Relaxed structures: RbNaHI

A uniaxial stress strained RbNaHI along [001]. Positive strain is tensile. Indices refer to the conventional cell of the ordered crystal (P4mm). The atoms and the rest of the lattice relaxed, so that the only stress is the imposed one.

RbNaHI (P4mm), relaxed in PBE+D3(BJ) (GPAW):
{"group": "P4mm", "cell": {"a": 4.239, "c": 7.301}, "sites": [["H", "1a", 0, 0, 0.0802], ["I", "1b", 0.5, 0.5, 0.5086], ["Na", "1a", 0, 0, 0.3782], ["Rb", "1b", 0.5, 0.5, 0.9998]]}

RbNaHI (P4mm), relaxed in PBE+D3 (SIESTA):
{"group": "P4mm", "cell": {"a": 4.284, "c": 7.367}, "sites": [["H", "1a", 0, 0, 0.0818], ["I", "1b", 0.5, 0.5, 0.5092], ["Na", "1a", 0, 0, 0.3798], ["Rb", "1b", 0.5, 0.5, 0.996]]}

RbNaHI (P4mm), -1% uniaxial strain along [001], relaxed in PBE (VASP):
{"group": "P4mm", "cell": {"a": 4.349, "c": 7.382}, "sites": [["H", "1a", 0, 0, 0.0818], ["I", "1b", 0.5, 0.5, 0.5053], ["Na", "1a", 0, 0, 0.3786], ["Rb", "1b", 0.5, 0.5, 0.0011]]}

RbNaHI (P4mm), -1% uniaxial strain along [001], relaxed in PBE+D3(BJ) (GPAW):
{"group": "P4mm", "cell": {"a": 4.245, "c": 7.228}, "sites": [["H", "1a", 0, 0, 0.0789], ["I", "1b", 0.5, 0.5, 0.5084], ["Na", "1a", 0, 0, 0.3793], ["Rb", "1b", 0.5, 0.5, 0.0002]]}

RbNaHI (P4mm), -1% uniaxial strain along [001], relaxed in PBE+D3 (SIESTA):
{"group": "P4mm", "cell": {"a": 4.291, "c": 7.293}, "sites": [["H", "1a", 0, 0, 0.0806], ["I", "1b", 0.5, 0.5, 0.5087], ["Na", "1a", 0, 0, 0.381], ["Rb", "1b", 0.5, 0.5, 0.9965]]}

RbNaHI (P4mm), +1% uniaxial strain along [001], relaxed in PBE (VASP):
{"group": "P4mm", "cell": {"a": 4.336, "c": 7.531}, "sites": [["H", "1a", 0, 0, 0.084], ["I", "1b", 0.5, 0.5, 0.505], ["Na", "1a", 0, 0, 0.3767], ["Rb", "1b", 0.5, 0.5, 0.0012]]}

RbNaHI (P4mm), +1% uniaxial strain along [001], relaxed in PBE+D3(BJ) (GPAW):
{"group": "P4mm", "cell": {"a": 4.232, "c": 7.374}, "sites": [["H", "1a", 0, 0, 0.0813], ["I", "1b", 0.5, 0.5, 0.5089], ["Na", "1a", 0, 0, 0.3771], ["Rb", "1b", 0.5, 0.5, 0.9995]]}

RbNaHI (P4mm), +1% uniaxial strain along [001], relaxed in PBE+D3 (SIESTA):
{"group": "P4mm", "cell": {"a": 4.276, "c": 7.44}, "sites": [["H", "1a", 0, 0, 0.0828], ["I", "1b", 0.5, 0.5, 0.5099], ["Na", "1a", 0, 0, 0.3784], ["Rb", "1b", 0.5, 0.5, 0.9956]]}

RbNaHI (P4mm), +2% uniaxial strain along [001], relaxed in PBE (VASP):
{"group": "P4mm", "cell": {"a": 4.33, "c": 7.606}, "sites": [["H", "1a", 0, 0, 0.085], ["I", "1b", 0.5, 0.5, 0.5047], ["Na", "1a", 0, 0, 0.3757], ["Rb", "1b", 0.5, 0.5, 0.0014]]}

RbNaHI (P4mm), +2% uniaxial strain along [001], relaxed in PBE+D3(BJ) (GPAW):
{"group": "P4mm", "cell": {"a": 4.226, "c": 7.447}, "sites": [["H", "1a", 0, 0, 0.0825], ["I", "1b", 0.5, 0.5, 0.5091], ["Na", "1a", 0, 0, 0.3762], ["Rb", "1b", 0.5, 0.5, 0.9991]]}

RbNaHI (P4mm), +2% uniaxial strain along [001], relaxed in PBE+D3 (SIESTA):
{"group": "P4mm", "cell": {"a": 4.268, "c": 7.514}, "sites": [["H", "1a", 0, 0, 0.0839], ["I", "1b", 0.5, 0.5, 0.5106], ["Na", "1a", 0, 0, 0.3772], ["Rb", "1b", 0.5, 0.5, 0.9952]]}

RbNaHI (P4mm), +2% uniaxial strain along [001], other dimensions held, relaxed in PBE (VASP):
{"group": "P4mm", "cell": {"a": 4.342, "c": 7.606}, "sites": [["H", "1a", 0, 0, 0.0851], ["I", "1b", 0.5, 0.5, 0.5042], ["Na", "1a", 0, 0, 0.3759], ["Rb", "1b", 0.5, 0.5, 0.0016]]}

RbNaHI (P4mm), +2% uniaxial strain along [001], other dimensions held, relaxed in PBE+D3(BJ) (GPAW):
{"group": "P4mm", "cell": {"a": 4.239, "c": 7.447}, "sites": [["H", "1a", 0, 0, 0.0826], ["I", "1b", 0.5, 0.5, 0.5085], ["Na", "1a", 0, 0, 0.3764], ["Rb", "1b", 0.5, 0.5, 0.9993]]}

RbNaHI (P4mm), +2% uniaxial strain along [001], other dimensions held, relaxed in PBE+D3 (SIESTA):
{"group": "P4mm", "cell": {"a": 4.284, "c": 7.514}, "sites": [["H", "1a", 0, 0, 0.084], ["I", "1b", 0.5, 0.5, 0.51], ["Na", "1a", 0, 0, 0.3775], ["Rb", "1b", 0.5, 0.5, 0.9954]]}
